Relaxed crystal structures

Co2GaAl (Fm-3m), relaxed in r2SCAN+rVV10:
{"group": "Fm-3m", "cell": {"a": 5.675}, "sites": [["Al", "4a", 0, 0, 0], ["Ga", "4b", 0.5, 0.5, 0.5], ["Co", "8c", 0.25, 0.25, 0.25]]}

HfGa31Sb32 (P-43m), relaxed in r2SCAN+rVV10:
{"group": "P-43m", "cell": {"a": 12.245}, "sites": [["Hf", "1a", 0, 0, 0], ["Ga", "1b", 0.5, 0.5, 0.5], ["Ga", "3c", 0, 0.5, 0.5], ["Ga", "3d", 0.5, 0, 0], ["Ga", "12i", 0.2526, 0.2526, -0.0003], ["Ga", "12i", 0.25, 0.25, 0.5003], ["Sb", "4e", 0.131, 0.131, 0.131], ["Sb", "4e", 0.625, 0.625, 0.625], ["Sb", "12i", 0.3763, 0.3763, 0.1254], ["Sb", "12i", 0.125, 0.125, 0.6247]]}

TcGaAl (P3212), relaxed in r2SCAN+rVV10:
{"group": "P3_212", "cell": {"a": 4.729, "c": 6.575}, "sites": [["Tc", "3a", 0.4931, 0.5069, "2/3"], ["Al", "3a", 0.1588, 0.8412, "2/3"], ["Ga", "3a", 0.8222, 0.1778, "2/3"]]}

MoGa3Al (R-3m), relaxed in r2SCAN+rVV10:
{"group": "R-3m", "cell": {"a": 8.226, "c": 5.063}, "sites": [["Mo", "3a", 0, 0, 0], ["Al", "3b", 0, 0, 0.5], ["Ga", "9d", 0.5, 0, 0.5]]}

TcGa2Al (P42/mnm), relaxed in r2SCAN:
{"group": "P4_2/mnm", "cell": {"a": 6.46, "c": 6.96}, "sites": [["Tc", "4f", 0.3548, 0.3548, 0], ["Al", "4c", 0, 0.5, 0], ["Ga", "8j", 0.1635, 0.1635, 0.2543]]}

Fe2Ga5Al (C2/m), relaxed in r2SCAN+rVV10:
{"group": "C2/m", "cell": {"a": 8.715, "b": 8.727, "c": 6.451, "beta": 89.78}, "sites": [["Fe", "4i", 0.3432, 0, -0.0009], ["Fe", "4h", 0, 0.1564, 0.5], ["Ga", "4e", 0.25, 0.25, 0], ["Ga", "4f", 0.25, 0.25, 0.5], ["Al", "4i", 0.1572, 0, 0.2661], ["Ga", "4i", 0.1537, 0, 0.7376], ["Ga", "8j", 0.5014, 0.1553, 0.7629]]}

TaGa2Al (I4/mmm), relaxed in r2SCAN:
{"group": "I4/mmm", "cell": {"a": 3.808, "c": 8.53}, "sites": [["Ta", "2a", 0, 0, 0], ["Al", "2b", 0, 0, 0.5], ["Ga", "4d", 0, 0.5, 0.25]]}

TaGa2Al (I-4m2), relaxed in r2SCAN+rVV10:
{"group": "I-4m2", "cell": {"a": 3.782, "c": 8.619}, "sites": [["Ta", "2a", 0, 0, 0], ["Ga", "2b", 0, 0, 0.5], ["Al", "2c", 0, 0.5, 0.25], ["Ga", "2d", 0, 0.5, 0.75]]}

NbGa2Al (I-4m2), relaxed in r2SCAN+rVV10:
{"group": "I-4m2", "cell": {"a": 3.786, "c": 8.674}, "sites": [["Nb", "2a", 0, 0, 0], ["Ga", "2b", 0, 0, 0.5], ["Al", "2c", 0, 0.5, 0.25], ["Ga", "2d", 0, 0.5, 0.75]]}

Ta3Ga7Al2 (C2/m), relaxed in r2SCAN:
{"group": "C2/m", "cell": {"a": 13.775, "b": 5.376, "c": 5.082, "beta": 97.04}, "sites": [["Ta", "2a", 0, 0, 0], ["Ga", "2b", 0, 0.5, 0], ["Al", "4h", 0, 0.2515, 0.5], ["Ta", "4i", 0.6664, 0, 0.3347], ["Ga", "4i", 0.1638, 0, 0.3419], ["Ga", "8j", 0.1671, 0.251, 0.8345]]}

Ta2Ga5Al (P21), relaxed in r2SCAN:
{"group": "P2_1", "cell": {"a": 9.132, "b": 5.362, "c": 5.09, "beta": 93.53}, "sites": [["Ta", "2a", 0.1251, 0.5026, 0.875], ["Ga", "2a", 0.1229, 0.0014, 0.8698], ["Al", "2a", 0.1251, 0.7538, 0.3744], ["Ga", "2a", 0.1249, 0.252, 0.3746], ["Ta", "2a", 0.3751, 0, 0.6248], ["Ga", "2a", 0.3726, 0.5011, 0.6186], ["Ga", "2a", 0.3759, 0.248, 0.1234], ["Ga", "2a", 0.3745, 0.7503, 0.125]]}

Ta2Ga5Al (P21), relaxed in r2SCAN+rVV10:
{"group": "P2_1", "cell": {"a": 9.106, "b": 5.346, "c": 5.074, "beta": 93.54}, "sites": [["Ta", "2a", 0.1252, 0.5026, 0.875], ["Ga", "2a", 0.123, 0.0015, 0.87], ["Al", "2a", 0.1251, 0.7538, 0.3745], ["Ga", "2a", 0.125, 0.2521, 0.3746], ["Ta", "2a", 0.3752, 0.0001, 0.6249], ["Ga", "2a", 0.3727, 0.5011, 0.6189], ["Ga", "2a", 0.3759, 0.2481, 0.1235], ["Ga", "2a", 0.3746, 0.7503, 0.125]]}

Ta2Ga5Al (P-4m2), relaxed in r2SCAN+rVV10:
{"group": "P-4m2", "cell": {"a": 3.78, "c": 8.624}, "sites": [["Al", "1a", 0, 0, 0], ["Ga", "1b", 0.5, 0.5, 0], ["Ga", "1c", 0.5, 0.5, 0.5], ["Ga", "1d", 0, 0, 0.5], ["Ta", "2g", 0, 0.5, 0.2507], ["Ga", "2g", 0, 0.5, 0.7565]]}

Ta2Ga5Al (I-4m2), relaxed in r2SCAN+rVV10:
{"group": "I-4m2", "cell": {"a": 3.832, "c": 16.858}, "sites": [["Ta", "4e", 0, 0, 0.1233], ["Ga", "4e", 0, 0, 0.3763], ["Ga", "4f", 0, 0.5, 0.0001], ["Al", "2c", 0, 0.5, 0.25], ["Ga", "2d", 0, 0.5, 0.75]]}
